Relaxed structures from a DFT study of randomly placed Al vacancies in Al3Ta (I4/mmm); D022 structure, 6.2 per 100 lattice sites, or 8% of the Al sites

They can include metastable forms, forms that only their symmetry keeps from distorting, and reference structures, such as a clean host or a free molecule. Many lattices were held, and may come from another functional. Learned potentials proposed many of the starting structures, and made any amorphous part.

A periodic cell (132 Al and 48 Ta atoms), relaxed in PBEsol with the lattice free:
180
Lattice="-7.5545 7.5814 -8.5906 3.7779 11.3684 8.5868 11.3434 3.7943 -8.598" pbc="T T T"
Al 1.86 11.365 -15.003
Al 3.8 13.267 -15.034
Ta 1.944 9.439 -12.959
Ta 5.683 9.534 -12.966
Al 7.504 7.591 -12.883
Al 3.746 11.368 -12.879
Ta 5.639 13.262 -12.854
Al 3.776 15.173 -12.854
Ta 5.681 17.034 -12.879
Al -1.663 11.195 -10.878
Al 1.781 7.667 -10.768
Al 7.431 9.347 -10.762
Al 3.854 9.355 -10.779
Al -3.726 9.488 -10.78
Al 1.779 11.233 -10.821
Al 5.662 11.352 -10.767
Al 0.02 13.227 -10.776
Al 5.698 18.951 -10.752
Al 3.731 13.24 -10.746
Al 7.54 13.263 -10.73
Al 5.658 15.173 -10.7
Al 3.806 17.083 -10.696
Ta -3.729 7.58 -8.659
Al 5.659 9.402 -8.671
Al 1.817 9.474 -8.693
Ta 3.771 11.302 -8.662
Al 5.644 5.744 -8.634
Al 9.456 5.685 -8.586
Ta 3.704 7.592 -8.554
Ta 7.59 7.58 -8.553
Al -5.59 9.471 -8.553
Al -1.851 9.47 -8.61
Al 9.449 9.481 -8.602
Ta 0.018 11.405 -8.574
Ta 7.521 11.367 -8.598
Al -1.869 13.262 -8.596
Al 1.957 13.267 -8.563
Al 9.435 13.256 -8.589
Ta 7.552 15.132 -8.602
Ta 0.019 15.156 -8.589
Ta 3.756 15.212 -8.641
Ta 7.581 18.98 -8.635
Ta 0.013 7.555 -8.544
Al 5.584 13.287 -8.544
Al 1.911 17.097 -8.541
Al 3.688 5.635 -6.468
Al -3.734 5.709 -6.523
Al 0.005 5.663 -6.481
Al -5.558 7.683 -6.475
Al -1.917 7.669 -6.478
Al 3.77 9.487 -6.461
Al 7.491 9.514 -6.453
Al 5.521 11.484 -6.464
Al 7.509 13.267 -6.453
Al 5.54 15.123 -6.491
Al 9.432 15.163 -6.465
Al 7.48 17.025 -6.531
Al 3.721 17.119 -6.478
Al 5.67 18.94 -6.522
Al 9.444 18.949 -6.493
Al 7.599 20.889 -6.484
Al 5.668 3.812 -6.43
Al 7.557 5.664 -6.405
Al 1.879 7.574 -6.431
Al 5.642 7.55 -6.443
Al 9.436 7.598 -6.439
Al 11.394 9.441 -6.438
Al 0.045 9.531 -6.435
Al -5.518 11.241 -6.442
Al -2.009 11.232 -6.44
Al 9.448 11.357 -6.442
Al 2.046 11.502 -6.436
Al -0.011 13.228 -6.43
Al -3.751 13.269 -6.396
Al 2.01 15.053 -6.439
Al -1.877 15.172 -6.393
Al 0.113 17.041 -6.435
Al 3.771 20.836 -6.417
Al 3.755 3.785 -4.491
Al 0.052 3.793 -4.406
Al -3.759 7.64 -4.421
Ta 9.438 17.026 -4.364
Ta -1.896 5.677 -4.305
Ta 1.903 5.698 -4.257
Ta 5.668 5.683 -4.298
Ta 9.454 5.689 -4.309
Al 0.011 7.579 -4.327
Al 3.792 7.575 -4.289
Al 7.553 7.555 -4.286
Ta 1.922 9.497 -4.275
Ta 5.664 9.453 -4.338
Ta 9.433 9.495 -4.303
Al -3.777 11.339 -4.299
Al 0.012 11.375 -4.315
Al 3.838 11.421 -4.275
Al 7.494 11.375 -4.251
Al 11.376 11.367 -4.262
Ta -1.882 13.235 -4.288
Ta 5.688 13.312 -4.306
Ta 9.428 13.252 -4.296
Al -0.015 15.149 -4.282
Al 3.786 15.135 -4.338
Al 7.541 15.182 -4.31
Al 11.333 15.162 -4.277
Ta -1.881 17.046 -4.29
Ta 1.906 17.027 -4.264
Ta 5.647 17.084 -4.329
Al 7.61 18.947 -4.303
Al 3.733 19.018 -4.329
Ta -1.851 9.475 -4.237
Ta 1.892 13.262 -4.242
Al 0.021 1.897 -2.159
Al 1.907 3.787 -2.152
Al 3.852 5.609 -2.173
Al -3.806 13.279 -2.151
Al -1.91 15.171 -2.201
Al 5.705 15.208 -2.163
Al 13.194 15.212 -2.16
Al 7.636 17.212 -2.16
Al 11.188 17.172 -2.164
Al -1.845 18.944 -2.171
Al 2.019 19.082 -2.16
Al -1.9 3.786 -2.15
Al 0.023 5.698 -2.149
Al -1.945 7.536 -2.15
Al 1.971 7.606 -2.133
Al 5.684 7.594 -2.15
Al 9.408 7.637 -2.146
Al 0.004 9.454 -2.134
Al 3.936 9.627 -2.132
Al 7.438 9.613 -2.126
Al -1.898 11.365 -2.141
Al 1.923 11.379 -2.123
Al 9.424 11.388 -2.128
Al 7.394 13.13 -2.117
Al 3.963 13.158 -2.093
Al 0.001 13.269 -2.143
Al 11.324 13.274 -2.136
Al 1.947 15.125 -2.106
Al 9.373 15.131 -2.143
Al 0.115 17.072 -2.116
Al 3.738 17.07 -2.095
Ta 3.81 3.8 -0.057
Al -1.848 17.064 -0.056
Ta 0.014 0.01 -0.015
Ta 0.015 3.785 -0.004
Al 1.919 5.688 0.03
Ta 0.006 7.574 0.011
Ta 3.813 7.588 0.028
Al 1.908 9.468 0.02
Al 5.703 9.536 0.008
Ta 0.003 11.371 0.01
Ta 11.316 11.413 -0.024
Al -1.932 13.261 -0.036
Al 1.9 13.291 -0.004
Al 13.227 13.263 -0.011
Ta -0.013 15.141 -0.012
Ta 3.804 15.126 -0.019
Ta 7.57 15.154 -0.006
Ta 11.334 15.189 -0.015
Al 5.644 17.008 0.013
Ta 3.765 11.376 0.068
Ta 7.622 11.407 0.1
Al 5.711 13.263 0.166
Al 9.448 13.276 0.24
Al -0.006 13.272 2.137
Al 1.901 15.184 2.086
Al 1.933 7.577 2.219
Al 0.004 9.469 2.162
Al 3.8 9.461 2.208
Al 1.914 11.395 2.168
Al 5.712 11.381 2.181
Al 3.845 13.332 2.162
Ta 9.31 13.219 4.136
Al 7.564 11.319 4.155
Ta 1.869 9.495 4.301
Al 3.779 11.352 4.299
Ta 5.702 13.237 4.31
Ta 1.883 13.288 4.295
Al 3.768 9.47 6.391

A periodic cell (132 Al and 48 Ta atoms), relaxed in PBEsol with the lattice free:
180
Lattice="1.8985 -5.6663 12.8558 -13.2838 1.8939 4.2869 -5.6911 -13.2334 -4.2914" pbc="T T T"
Al -7.568 -13.285 -2.14
Al -9.477 -11.367 -2.15
Al -5.698 -11.358 -2.137
Al -7.577 -9.453 -2.131
Al -3.798 -9.466 -2.127
Al -9.506 -13.249 -0.018
Al -5.707 -13.205 0.04
Ta -15.251 -11.436 -0.009
Ta -11.365 -11.337 -0.011
Ta -7.622 -11.349 -0.024
Al -13.307 -9.528 -0.013
Al -9.481 -9.446 0.046
Ta -11.405 -7.567 -0.01
Ta -7.567 -7.577 -0.023
Ta -3.798 -7.548 -0.026
Al -1.886 -5.652 0.039
Ta -3.772 -3.778 0
Al -1.867 -1.887 0.017
Ta -18.954 -11.357 0.054
Al -9.44 -5.675 0.088
Al -5.697 -9.47 0.17
Al -5.721 -5.672 0.16
Al -5.692 -15.118 2.117
Al -11.389 -13.231 2.084
Al -3.912 -13.131 2.145
Al -17.102 -11.37 2.132
Al -13.321 -11.438 2.063
Al -15.183 -9.476 2.129
Al -11.38 -9.452 2.136
Al -13.284 -7.563 2.146
Al -9.409 -7.529 2.13
Al -1.903 -7.545 2.136
Al -15.18 -5.658 2.144
Al -9.453 -3.789 2.148
Al -5.758 -3.823 2.121
Al -7.563 -1.892 2.109
Al -3.862 -1.909 2.09
Al -5.733 -0.01 2.147
Al -7.433 -13.036 2.231
Al -9.445 -11.34 2.173
Al -7.442 -9.581 2.218
Al -3.954 -9.439 2.164
Al -11.362 -5.659 2.155
Al -3.859 -5.721 2.151
Al -1.902 -3.778 2.17
Al -13.269 -3.74 2.162
Al -7.563 -7.517 4.087
Al -7.574 -15.112 4.238
Al -15.182 -11.352 4.233
Al -11.347 -11.337 4.241
Al -3.901 -11.318 4.187
Ta -17.059 -9.445 4.248
Al -3.824 -7.539 4.215
Al -7.605 -3.777 4.222
Al -3.767 -3.77 4.25
Ta -9.459 -1.809 4.226
Ta -5.644 -13.314 4.35
Ta -17.09 -13.188 4.304
Ta -13.273 -13.227 4.262
Ta -9.478 -13.244 4.282
Ta -13.279 -9.449 4.277
Ta -9.479 -9.423 4.285
Ta -1.908 -9.442 4.283
Al -11.371 -7.556 4.293
Al -15.181 -7.541 4.306
Ta -9.499 -5.651 4.321
Ta -1.889 -5.682 4.287
Ta -13.262 -5.648 4.282
Ta -5.69 -5.648 4.332
Ta -13.307 -1.87 4.305
Ta -5.689 -1.907 4.27
Ta -1.885 -1.88 4.286
Ta -5.697 -9.375 4.363
Al -11.369 -3.69 4.366
Al -13.314 -15.105 6.405
Al -9.465 -15.14 6.415
Al -5.659 -15.148 6.434
Al -3.679 -13.35 6.42
Al -15.229 -13.188 6.401
Al -11.386 -13.231 6.412
Al -7.575 -13.222 6.37
Al -5.672 -11.367 6.378
Al -13.298 -11.331 6.415
Al -9.45 -11.34 6.364
Al -1.911 -11.349 6.413
Al -11.374 -9.452 6.415
Al -7.579 -9.458 6.384
Al -15.23 -9.417 6.409
Al -3.802 -9.435 6.423
Al -13.275 -7.542 6.424
Al -5.718 -7.528 6.446
Al -1.895 -7.547 6.417
Al -3.792 -5.654 6.426
Al -5.698 -3.76 6.423
Al -1.86 -3.779 6.379
Al -9.551 -3.672 6.437
Al -7.621 -1.828 6.358
Al -3.734 -1.847 6.415
Al -9.636 -0.075 6.365
Al -9.476 -7.527 6.459
Al -11.352 -5.624 6.481
Al -7.662 -5.61 6.498
Al -13.206 -3.617 6.478
Al -13.19 -0.112 6.488
Al -5.679 -17.052 8.549
Ta -15.196 -15.183 8.5
Al -9.485 -13.237 8.536
Al -5.684 -13.227 8.523
Ta -15.196 -11.277 8.513
Al -9.495 -9.43 8.544
Ta -0.022 -7.557 8.521
Al -13.265 -5.639 8.537
Al -9.54 -1.861 8.475
Al -5.685 -1.877 8.525
Al -9.493 -17.044 8.59
Ta -11.395 -15.112 8.557
Ta -7.584 -15.139 8.567
Ta -3.811 -15.143 8.619
Al -17.004 -13.243 8.597
Al -13.369 -13.239 8.612
Ta -11.402 -11.356 8.56
Ta -3.774 -11.351 8.575
Ta -7.595 -11.345 8.559
Al -5.684 -9.451 8.561
Al -13.284 -9.44 8.569
Al -1.897 -9.447 8.61
Ta -11.415 -7.563 8.565
Ta -7.577 -7.577 8.564
Ta -3.788 -7.541 8.592
Al -5.73 -5.658 8.589
Al -1.885 -5.656 8.586
Ta -11.396 -3.754 8.594
Ta -3.789 -3.775 8.575
Ta 0.028 -3.779 8.561
Ta -7.598 -3.727 8.56
Al -11.362 -5.659 10.643
Al -9.489 -3.8 10.633
Al -11.425 -17.012 10.747
Al -16.933 -15.06 10.712
Al -13.456 -15.078 10.705
Al -9.489 -15.13 10.711
Al -11.428 -13.258 10.708
Al -7.578 -13.228 10.718
Al -3.772 -13.224 10.713
Al -13.412 -11.456 10.705
Al -9.492 -11.346 10.707
Al -5.675 -11.341 10.715
Al -1.865 -11.302 10.729
Al -11.426 -9.481 10.707
Al -7.584 -9.447 10.719
Al -9.5 -7.551 10.656
Al -13.283 -7.544 10.711
Al 0.165 -5.773 10.736
Al -7.615 -5.674 10.655
Al -13.273 -3.756 10.673
Al -5.708 -3.769 10.712
Al -1.855 -3.83 10.72
Al -11.397 -1.883 10.674
Al -3.783 -9.425 10.779
Al -5.671 -7.56 10.755
Al -1.888 -7.542 10.761
Al -3.798 -5.691 10.772
Al -15.174 -15.112 12.812
Al -15.172 -11.393 12.807
Ta -5.689 -9.456 12.826
Ta -9.49 -9.444 12.848
Ta -9.447 -5.678 12.787
Ta -13.248 -13.254 12.897
Al -11.389 -11.334 12.854
Ta -13.281 -9.446 12.853
Al -7.557 -7.564 12.892
Al -11.372 -7.508 12.927
Ta -5.711 -5.652 12.861
Ta -1.884 -5.677 12.861
Al -11.378 -3.839 12.888
Al -7.588 -3.786 12.894
Al -13.184 -7.429 15.018
Al -9.529 -7.431 15.036
Al -7.575 -5.673 15.032
Al -9.602 -3.952 15.042

A periodic cell (132 Al and 48 Ta atoms), relaxed in PBEsol with the lattice free:
180
Lattice="-1.8875 -13.2154 -4.3154 13.2247 -1.89 -4.3142 5.6742 -5.6707 12.9625" pbc="T T T"
Al 9.386 -15.105 -6.473
Al 11.476 -13.327 -6.481
Al 7.4 -13.153 -6.45
Al 9.538 -11.315 -6.469
Al 7.508 -15.086 -4.442
Al 11.379 -15.099 -4.376
Al 3.782 -11.298 -4.371
Al 7.521 -11.321 -4.394
Al 7.553 -7.472 -4.374
Ta 1.964 -13.242 -4.318
Ta 9.459 -13.207 -4.292
Al 11.311 -11.235 -4.337
Ta 5.682 -9.401 -4.257
Ta 9.392 -9.406 -4.274
Ta 13.232 -9.415 -4.268
Ta 9.472 -5.651 -4.325
Ta 13.203 -5.642 -4.336
Al 11.321 -3.762 -4.284
Ta 5.659 -13.191 -4.2
Ta 13.19 -13.153 -4.234
Al 11.334 -7.575 -4.123
Al 9.444 -15.108 -2.157
Al 3.843 -5.605 -2.15
Al 11.342 -5.601 -2.153
Al 5.936 -3.775 -2.157
Al 13.34 -3.659 -2.165
Al 11.334 -17.036 -2.145
Al 5.694 -15.094 -2.124
Al 13.218 -15.115 -2.138
Al 3.731 -13.228 -2.143
Al 7.593 -13.17 -2.143
Al 11.333 -13.2 -2.129
Al 1.729 -11.381 -2.127
Al 5.655 -11.323 -2.121
Al 9.544 -11.23 -2.139
Al 13.14 -11.244 -2.131
Al 3.761 -9.43 -2.139
Al 7.573 -9.431 -2.142
Al -0.123 -9.327 -2.139
Al 1.868 -7.512 -2.128
Al 5.774 -7.462 -2.145
Al 9.345 -7.453 -2.143
Al 9.207 -3.805 -2.149
Al 5.745 -1.888 -0.152
Al 1.79 -13.216 -0.076
Al 13.212 -9.401 -0.082
Ta 11.295 -7.559 -0.076
Al 9.439 -17.014 -0.012
Al 13.241 -17.012 0.002
Ta 3.76 -15.103 0.023
Ta 7.562 -15.106 0.017
Ta 11.339 -15.114 0.01
Al 5.662 -13.215 0.004
Al 9.456 -13.21 0.017
Al 13.243 -13.221 0.03
Ta 3.747 -11.34 0.023
Ta 7.566 -11.322 0.027
Al 1.874 -9.411 -0.007
Al 5.653 -9.437 0.015
Al 9.478 -9.445 -0.027
Ta 3.781 -7.521 0.007
Al 9.414 -5.658 -0.046
Al 13.198 -5.746 -0.038
Al 1.855 -5.635 0.037
Al 5.72 -5.647 -0.044
Ta 3.782 -3.755 0.006
Ta 11.344 -3.763 0.016
Al 1.894 -1.835 0.006
Ta 11.36 -11.336 0.054
Ta 7.561 -7.581 0.073
Ta 7.569 -3.766 0.121
Ta 15.077 -3.842 0.064
Al 7.502 -17.077 2.142
Al 11.46 -5.824 2.142
Al 13.234 -18.899 2.17
Al 11.359 -16.999 2.161
Al 15.147 -17.014 2.165
Al 1.855 -15.164 2.163
Al 5.676 -15.116 2.163
Al 9.432 -15.14 2.166
Al 13.267 -15.108 2.172
Al 3.746 -13.232 2.16
Al 7.578 -13.213 2.178
Al 11.344 -13.243 2.193
Al 15.181 -13.193 2.18
Al 1.855 -11.294 2.17
Al 5.66 -11.333 2.166
Al 9.506 -11.288 2.183
Al 13.235 -11.324 2.162
Al 3.752 -9.408 2.167
Al 7.568 -9.422 2.222
Al 15.017 -9.36 2.153
Al 11.46 -9.326 2.167
Al 9.451 -7.558 2.186
Al 1.825 -7.475 2.153
Al 5.694 -7.549 2.204
Al 15.035 -5.826 2.161
Al 3.769 -5.651 2.157
Al 7.55 -5.678 2.227
Al 1.795 -3.832 2.157
Al 9.49 -3.832 2.171
Al 5.632 -3.719 2.162
Al 3.615 -1.804 2.162
Ta 9.47 -17.017 4.224
Ta 5.632 -17.028 4.258
Ta 13.286 -16.997 4.279
Al 3.79 -15.126 4.319
Ta 13.243 -13.283 4.299
Ta 1.905 -13.229 4.322
Ta 5.699 -13.232 4.315
Ta 9.454 -13.244 4.324
Al 3.784 -11.334 4.341
Ta 5.658 -9.492 4.257
Ta 9.48 -9.457 4.324
Ta 13.227 -9.462 4.327
Ta 1.899 -9.425 4.328
Al 3.851 -7.565 4.348
Al 11.359 -7.57 4.294
Al 15.075 -7.567 4.271
Ta 1.921 -5.69 4.293
Ta 9.46 -5.699 4.318
Ta 5.636 -5.629 4.264
Al 3.76 -3.784 4.307
Al 7.562 -3.816 4.316
Al 15.118 -18.904 4.373
Al 7.571 -15.193 4.426
Al 11.35 -15.18 4.442
Al 15.222 -15.119 4.441
Al 11.382 -11.364 4.425
Al 15.065 -11.359 4.436
Al 7.581 -11.31 4.35
Ta 16.943 -9.463 4.373
Ta 13.229 -5.658 4.36
Al 11.352 -18.876 4.493
Al 7.426 -9.181 6.366
Al 7.438 -5.925 6.375
Al 9.523 -18.703 6.489
Al 3.799 -17.05 6.451
Al 5.791 -15.279 6.495
Al 9.486 -15.327 6.486
Al 13.189 -15.189 6.489
Al 3.856 -13.261 6.474
Al 7.588 -13.287 6.498
Al 15.156 -13.273 6.506
Al 11.362 -13.217 6.494
Al 5.707 -11.293 6.47
Al 9.415 -11.289 6.489
Al 16.998 -11.334 6.504
Al 11.43 -9.527 6.484
Al 15.025 -9.522 6.495
Al 3.87 -9.287 6.462
Al 9.502 -7.588 6.455
Al 13.227 -7.568 6.483
Al 16.97 -7.605 6.473
Al 3.861 -5.814 6.461
Al 11.354 -5.673 6.474
Al 5.682 -3.838 6.455
Al 5.673 -5.763 8.541
Al 5.743 -17.067 8.65
Ta 3.816 -15.189 8.59
Ta 3.807 -11.263 8.598
Ta 11.308 -11.329 8.638
Al 13.227 -9.473 8.636
Al 5.7 -9.367 8.562
Al 9.461 -9.446 8.633
Ta 11.342 -7.553 8.607
Ta 15.113 -7.558 8.615
Ta 3.789 -3.819 8.628
Ta 7.547 -15.085 8.709
Al 5.618 -13.22 8.685
Al 9.451 -13.224 8.651
Ta 7.551 -11.337 8.651
Ta 7.629 -7.55 8.673
Al 9.468 -5.627 8.698
Al 5.538 -11.418 10.8
Al 7.54 -9.463 10.807
Al 9.547 -7.56 10.797
Al 5.71 -7.517 10.792
Al 7.707 -5.571 10.785
Ta 5.655 -5.665 12.911
